Relaxed structures from a DFT study of F on O's site in HfZrO4 (Pc); polar orthorhombic phase, Hf and Zr in alternate (001) planes, at a 3-fold site of O

They can include metastable forms, forms that only their symmetry keeps from distorting, and reference structures, such as a clean host or a free molecule. Many lattices were held, and may come from another functional. Learned potentials proposed many of the starting structures, and made any amorphous part.

A supercell with the defect (1 F, 16 Hf, 63 O and 16 Zr atoms, charge +1), relaxed in r2SCAN:
96
Lattice="10.5309 0 -0.0159 -0.0154 5.0511 10.1562 5.2654 -10.1022 -0.008" pbc="T T T"
Hf 10.701 -8.939 -0.015
Hf 8.081 -6.228 -0.006
Hf 10.691 -3.882 -0.008
Hf 2.808 -1.171 0.004
O 11.949 -5.269 1.227
O 4.044 -4.863 1.24
O 6.683 -0.193 1.249
O 9.312 0.19 1.245
O 6.68 -5.248 1.253
O 9.322 -4.867 1.266
O 1.411 -0.195 1.262
O 4.049 0.177 1.263
O 5.947 -7.949 1.818
O 11.211 -7.943 1.803
O 8.589 -7.217 1.816
O 13.848 -7.211 1.788
O 5.943 -2.894 1.81
O 11.236 -2.905 1.838
O 3.309 -2.166 1.839
O 8.59 -2.168 1.805
Zr 13.035 -3.93 2.421
Zr 5.108 -6.246 2.535
Zr 10.373 -6.241 2.542
Zr 7.729 -3.87 2.528
Zr 5.114 -1.186 2.537
Zr 10.371 -1.186 2.515
Zr 2.471 1.179 2.524
Zr 7.742 1.18 2.518
O 6.472 -5.239 3.814
O 11.748 -5.142 3.794
O 9.087 -4.869 3.824
O 3.834 -4.838 3.802
O 1.267 -0.234 3.831
O 6.509 -0.185 3.808
O 3.897 0.241 3.816
O 9.144 0.189 3.805
O 12.435 -7.88 4.327
O 9.819 -7.207 4.385
O 15.074 -7.232 4.353
O 7.165 -2.849 4.354
F 12.468 -2.834 4.395
O 4.502 -2.177 4.371
O 9.846 -2.204 4.354
O 1.909 2.172 4.365
Hf 8.04 -6.24 5.076
Hf 13.337 -6.209 5.058
Hf 5.435 -3.867 5.07
Hf 10.604 -3.931 5.102
Hf 8.082 -1.171 5.066
Hf 2.873 -1.043 5.117
Hf 5.469 1.196 5.063
Hf 10.705 1.168 5.063
O 6.67 -5.231 6.333
O 11.931 -5.235 6.31
O 9.294 -4.875 6.344
O 14.569 -4.849 6.31
O 6.694 -0.185 6.325
O 11.957 -0.165 6.338
O 4.056 0.208 6.33
O 9.325 0.184 6.332
O 11.219 -2.879 6.838
O 5.942 -2.885 6.889
O 3.311 -2.152 6.878
O 8.585 -2.178 6.871
O 0.671 2.173 6.895
O 5.946 2.157 6.895
O 3.298 2.893 6.908
O 8.569 2.897 6.877
Zr 10.365 -6.254 7.622
Zr 15.622 -6.226 7.59
Zr 7.721 -3.866 7.624
Zr 12.993 -3.864 7.594
Zr 5.112 -1.184 7.618
Zr 10.369 -1.189 7.608
Zr 2.454 1.204 7.649
Zr 7.744 1.183 7.611
O 6.48 -5.248 8.892
O 11.746 -5.242 8.875
O 9.112 -4.866 8.891
O 14.376 -4.861 8.871
O 6.491 -0.195 8.886
O 11.738 -0.186 8.884
O 3.853 0.183 8.884
O 9.115 0.188 8.893
O 7.16 -2.865 9.448
O 12.417 -2.865 9.412
O 4.532 -2.196 9.432
O 9.791 -2.198 9.425
O 7.162 2.188 9.438
O 4.525 2.854 9.447
O 9.797 2.861 9.435
O 1.898 2.176 9.482
Hf 5.422 -3.888 10.145
Hf 13.327 -1.192 10.11
Hf 5.439 1.167 10.139
Hf 8.06 3.88 10.14

A supercell with the defect (1 F, 16 Hf, 63 O and 16 Zr atoms, charge +1), relaxed in HSE06:
96
Lattice="10.5309 0 -0.0159 -0.0154 5.0511 10.1562 5.2654 -10.1022 -0.008" pbc="T T T"
Hf 5.436 -8.934 -0.001
Hf 10.699 -8.934 -0.006
Hf 8.079 -6.232 0.005
Hf 5.455 -3.878 -0.006
Hf 10.689 -3.876 0.002
Hf 2.807 -1.175 0.016
Hf 8.075 -1.175 -0.007
O 11.963 -5.259 1.231
O 4.054 -4.873 1.25
O 6.692 -5.234 1.26
O 9.334 -4.879 1.274
O 1.423 -0.183 1.27
O 6.696 -0.18 1.255
O 4.061 0.165 1.27
O 9.324 0.178 1.252
O 5.96 -7.933 1.806
O 11.224 -7.927 1.791
O 8.601 -7.234 1.804
O 13.862 -7.228 1.774
O 5.957 -2.877 1.799
O 11.25 -2.89 1.824
O 3.324 -2.185 1.824
O 8.603 -2.184 1.793
Zr 13.036 -3.934 2.426
Zr 5.104 -6.249 2.545
Zr 7.725 -3.867 2.539
Zr 5.111 -1.188 2.548
Zr 10.368 -1.19 2.525
Zr 2.466 1.181 2.535
Zr 7.739 1.182 2.527
Zr 10.369 -6.244 2.552
O 6.456 -5.226 3.816
O 11.731 -5.13 3.792
O 3.819 -4.854 3.804
O 9.073 -4.88 3.83
O 1.254 -0.221 3.836
O 6.496 -0.172 3.81
O 3.884 0.232 3.82
O 9.13 0.177 3.808
O 7.166 -7.919 4.341
O 12.426 -7.869 4.312
O 15.066 -7.244 4.337
O 7.159 -2.838 4.341
O 9.839 -2.216 4.339
O 9.811 -7.217 4.37
F 12.467 -2.822 4.378
O 4.499 -2.183 4.358
Hf 8.038 -6.245 5.086
Hf 13.338 -6.215 5.069
Hf 5.434 -3.86 5.08
Hf 10.599 -3.93 5.112
Hf 8.082 -1.175 5.076
Hf 2.876 -1.044 5.13
Hf 5.47 1.201 5.07
Hf 10.705 1.172 5.073
O 6.682 -5.218 6.34
O 11.942 -5.223 6.314
O 14.58 -4.86 6.316
O 6.71 -0.171 6.332
O 11.973 -0.149 6.345
O 4.072 0.193 6.335
O 9.339 0.171 6.34
O 9.305 -4.887 6.352
O 11.23 -2.863 6.825
O 5.954 -2.868 6.877
O 3.324 -2.166 6.869
O 8.597 -2.195 6.859
O 0.684 2.192 6.882
O 5.959 2.174 6.883
O 3.312 2.876 6.895
O 8.582 2.881 6.865
Zr 10.361 -6.258 7.633
Zr 15.619 -6.227 7.6
Zr 7.717 -3.863 7.634
Zr 12.987 -3.861 7.6
Zr 5.11 -1.187 7.63
Zr 10.366 -1.194 7.619
Zr 7.741 1.185 7.621
Zr 2.45 1.209 7.66
O 6.463 -5.234 8.895
O 11.73 -5.228 8.876
O 9.096 -4.878 8.895
O 14.36 -4.871 8.873
O 6.475 -0.181 8.889
O 11.721 -0.172 8.885
O 3.837 0.171 8.886
O 9.099 0.176 8.898
O 7.15 -2.852 9.432
O 12.406 -2.852 9.394
O 4.523 -2.206 9.419
O 9.782 -2.209 9.411
O 7.152 2.201 9.423
O 4.516 2.843 9.433
O 9.788 2.851 9.419
O 1.887 2.189 9.465
Hf 13.325 -1.199 10.118

A supercell with the defect (1 F, 16 Hf, 63 O and 16 Zr atoms, charge +1), relaxed in PBEsol:
96
Lattice="10.5309 0 -0.0159 -0.0154 5.0511 10.1562 5.2654 -10.1022 -0.008" pbc="T T T"
Hf 10.701 -8.939 -0.017
Hf 8.081 -6.229 -0.006
Hf 10.691 -3.881 -0.008
Hf 2.809 -1.171 0.004
O 11.948 -5.27 1.234
O 4.044 -4.864 1.248
O 6.679 -5.247 1.261
O 9.322 -4.868 1.274
O 1.411 -0.195 1.27
O 6.683 -0.192 1.257
O 4.049 0.175 1.27
O 9.312 0.188 1.253
O 5.952 -7.945 1.814
O 11.216 -7.939 1.8
O 8.593 -7.221 1.813
O 13.853 -7.216 1.784
O 5.948 -2.889 1.806
O 11.241 -2.901 1.834
O 3.316 -2.173 1.833
O 8.595 -2.173 1.802
Zr 13.032 -3.932 2.421
Zr 5.105 -6.244 2.534
Zr 10.371 -6.24 2.541
Zr 7.726 -3.871 2.527
Zr 5.111 -1.185 2.536
Zr 10.369 -1.185 2.515
Zr 2.468 1.178 2.524
Zr 7.739 1.178 2.517
O 6.469 -5.24 3.818
O 11.747 -5.142 3.797
O 9.084 -4.868 3.827
O 3.832 -4.838 3.805
O 1.264 -0.232 3.835
O 6.507 -0.186 3.812
O 3.896 0.244 3.819
O 9.141 0.189 3.809
O 12.435 -7.882 4.32
O 15.074 -7.23 4.346
O 7.165 -2.852 4.349
O 9.845 -2.202 4.349
O 9.819 -7.204 4.379
F 12.469 -2.834 4.389
O 4.502 -2.173 4.366
O 1.91 2.169 4.359
Hf 8.04 -6.241 5.075
Hf 13.338 -6.21 5.058
Hf 5.435 -3.866 5.069
Hf 10.602 -3.931 5.103
Hf 8.083 -1.172 5.065
Hf 2.874 -1.041 5.117
Hf 5.471 1.196 5.061
Hf 10.705 1.168 5.062
O 6.67 -5.229 6.341
O 11.93 -5.234 6.318
O 14.569 -4.85 6.318
O 6.693 -0.184 6.333
O 11.955 -0.165 6.346
O 4.056 0.209 6.338
O 9.324 0.183 6.34
O 9.293 -4.877 6.351
O 11.222 -2.875 6.837
O 5.946 -2.88 6.885
O 3.316 -2.156 6.875
O 8.589 -2.183 6.869
O 0.676 2.178 6.891
O 5.951 2.161 6.891
O 3.303 2.889 6.905
O 8.573 2.892 6.874
Zr 10.362 -6.252 7.62
Zr 15.62 -6.225 7.59
Zr 7.717 -3.866 7.623
Zr 12.99 -3.865 7.594
Zr 5.109 -1.183 7.617
Zr 10.366 -1.187 7.608
Zr 2.451 1.204 7.649
Zr 7.74 1.181 7.61
O 6.477 -5.249 8.895
O 11.744 -5.243 8.879
O 9.11 -4.865 8.894
O 14.373 -4.86 8.874
O 6.488 -0.196 8.89
O 11.735 -0.186 8.887
O 3.851 0.183 8.887
O 9.112 0.188 8.897
O 7.16 -2.868 9.442
O 12.417 -2.867 9.406
O 4.532 -2.195 9.426
O 9.791 -2.196 9.419
O 7.162 2.185 9.432
O 4.525 2.856 9.44
O 9.797 2.862 9.428
O 1.898 2.175 9.475
Hf 5.422 -3.888 10.145
Hf 13.327 -1.193 10.109
Hf 5.439 1.168 10.138
Hf 8.061 3.879 10.139

A supercell with the defect (1 F, 16 Hf, 63 O and 16 Zr atoms, charge +1), relaxed in RPBE:
96
Lattice="10.5309 0 -0.0159 -0.0154 5.0511 10.1562 5.2654 -10.1022 -0.008" pbc="T T T"
O 6.665 -5.263 1.249
O 11.933 -5.286 1.224
O 4.033 -4.855 1.233
O 6.668 -0.208 1.245
O 9.298 0.2 1.241
O 9.307 -4.856 1.262
O 1.396 -0.21 1.258
O 4.034 0.188 1.258
O 5.935 -7.962 1.838
O 11.199 -7.956 1.824
O 8.578 -7.206 1.837
O 13.837 -7.201 1.808
O 5.93 -2.907 1.828
O 8.579 -2.158 1.825
O 11.225 -2.918 1.855
O 3.298 -2.157 1.859
Zr 13.032 -3.935 2.408
Zr 5.104 -6.244 2.523
Zr 10.37 -6.238 2.532
Zr 7.723 -3.875 2.515
Zr 5.11 -1.183 2.525
Zr 10.369 -1.185 2.505
Zr 2.466 1.174 2.512
Zr 7.738 1.173 2.505
O 6.482 -5.256 3.804
O 11.762 -5.158 3.786
O 9.096 -4.855 3.812
O 3.845 -4.82 3.791
O 1.275 -0.246 3.818
O 6.518 -0.203 3.798
O 9.153 0.203 3.794
O 3.907 0.258 3.804
O 12.457 -7.904 4.34
O 9.841 -7.182 4.403
O 15.093 -7.208 4.368
O 7.184 -2.873 4.369
F 12.486 -2.853 4.413
O 4.522 -2.154 4.386
O 9.863 -2.183 4.371
O 1.93 2.148 4.38
Hf 13.336 -6.207 5.047
Hf 8.039 -6.24 5.065
Hf 5.435 -3.869 5.058
Hf 10.602 -3.932 5.092
Hf 8.082 -1.171 5.055
Hf 2.873 -1.036 5.105
Hf 5.472 1.195 5.052
Hf 10.703 1.167 5.051
O 6.654 -5.243 6.329
O 11.915 -5.247 6.308
O 9.277 -4.861 6.34
O 14.552 -4.834 6.305
O 6.676 -0.198 6.321
O 11.938 -0.18 6.333
O 4.039 0.229 6.329
O 9.307 0.198 6.327
O 5.929 -2.897 6.908
O 11.206 -2.891 6.86
O 8.571 -2.165 6.893
O 3.299 -2.139 6.896
O 5.936 2.145 6.915
O 0.659 2.161 6.916
O 3.286 2.907 6.93
O 8.556 2.908 6.896
Zr 10.361 -6.25 7.609
Zr 15.618 -6.222 7.578
Zr 7.715 -3.869 7.614
Zr 12.989 -3.867 7.584
Zr 5.107 -1.179 7.604
Zr 10.364 -1.184 7.596
Zr 2.45 1.2 7.638
Zr 7.74 1.177 7.598
O 6.491 -5.266 8.881
O 11.757 -5.259 8.865
O 9.123 -4.85 8.88
O 14.387 -4.846 8.86
O 6.503 -0.214 8.875
O 11.75 -0.203 8.873
O 3.865 0.198 8.873
O 9.126 0.202 8.882
O 12.438 -2.89 9.429
O 4.553 -2.175 9.446
O 9.812 -2.177 9.44
O 9.819 2.883 9.449
O 7.181 -2.891 9.466
O 1.921 2.15 9.498
O 7.185 2.163 9.453
O 4.547 2.877 9.462
Hf 5.421 -3.892 10.134
Hf 10.686 -3.89 10.13
Hf 8.067 -1.176 10.14
Hf 13.328 -1.192 10.099
Hf 5.441 1.164 10.126
Hf 10.676 1.167 10.138
Hf 2.794 3.88 10.149
Hf 8.061 3.879 10.13
